Relaxed crystal structures

MgScHfTiO6 (R3), relaxed in r2SCAN:
{"group": "R3", "cell": {"a": 5.258, "c": 14.14}, "sites": [["Mg", "3a", 0, 0, 0.359], ["Sc", "3a", 0, 0, 0.6478], ["Hf", "3a", 0, 0, 0.1486], ["Ti", "3a", 0, 0, 0.855], ["O", "9b", 0.3079, 0.0102, 0.2519], ["O", "9b", 0.6989, 0.9993, 0.7544]]}

MgScHfTiO6 (R3), relaxed in r2SCANh:
{"group": "R3", "cell": {"a": 5.253, "c": 14.114}, "sites": [["Mg", "3a", 0, 0, 0.359], ["Sc", "3a", 0, 0, 0.6476], ["Hf", "3a", 0, 0, 0.1486], ["Ti", "3a", 0, 0, 0.8552], ["O", "9b", 0.3068, 0.009, 0.2518], ["O", "9b", 0.699, 0.9988, 0.7544]]}

MgScHfTiO6 (R3), relaxed in r2SCAN:
{"group": "R3", "cell": {"a": 5.292, "c": 13.923}, "sites": [["Mg", "3a", 0, 0, 0.359], ["Ti", "3a", 0, 0, 0.6524], ["Hf", "3a", 0, 0, 0.1476], ["Sc", "3a", 0, 0, 0.8592], ["O", "9b", 0.2968, 0.9883, 0.2521], ["O", "9b", 0.6934, 0.9912, 0.7506]]}

MgScGaHfO6 (R3), no spin, relaxed in r2SCAN:
{"group": "R3", "cell": {"a": 5.231, "c": 13.902}, "sites": [["Mg", "3a", 0, 0, 0.359], ["Ga", "3a", 0, 0, 0.6506], ["Hf", "3a", 0, 0, 0.1469], ["Sc", "3a", 0, 0, 0.863], ["O", "9b", 0.2951, 0.9787, 0.2527], ["O", "9b", 0.6992, 0.9898, 0.7507]]}

MgScGaHfO6 (R3), no spin, relaxed in r2SCAN:
{"group": "R3", "cell": {"a": 5.208, "c": 14.058}, "sites": [["Mg", "3a", 0, 0, 0.359], ["Sc", "3a", 0, 0, 0.647], ["Hf", "3a", 0, 0, 0.1471], ["Ga", "3a", 0, 0, 0.8572], ["O", "9b", 0.3159, 0.02, 0.2516], ["O", "9b", 0.7038, 1.0023, 0.7551]]}

MgScAlHfO6 (R3), relaxed in r2SCAN:
{"group": "R3", "cell": {"a": 5.155, "c": 13.861}, "sites": [["Mg", "3a", 0, 0, 0.359], ["Sc", "3a", 0, 0, 0.6433], ["Hf", "3a", 0, 0, 0.1469], ["Al", "3a", 0, 0, 0.8526], ["O", "9b", 0.3272, 0.0339, 0.2511], ["O", "9b", 0.7133, 0.0082, 0.7576]]}
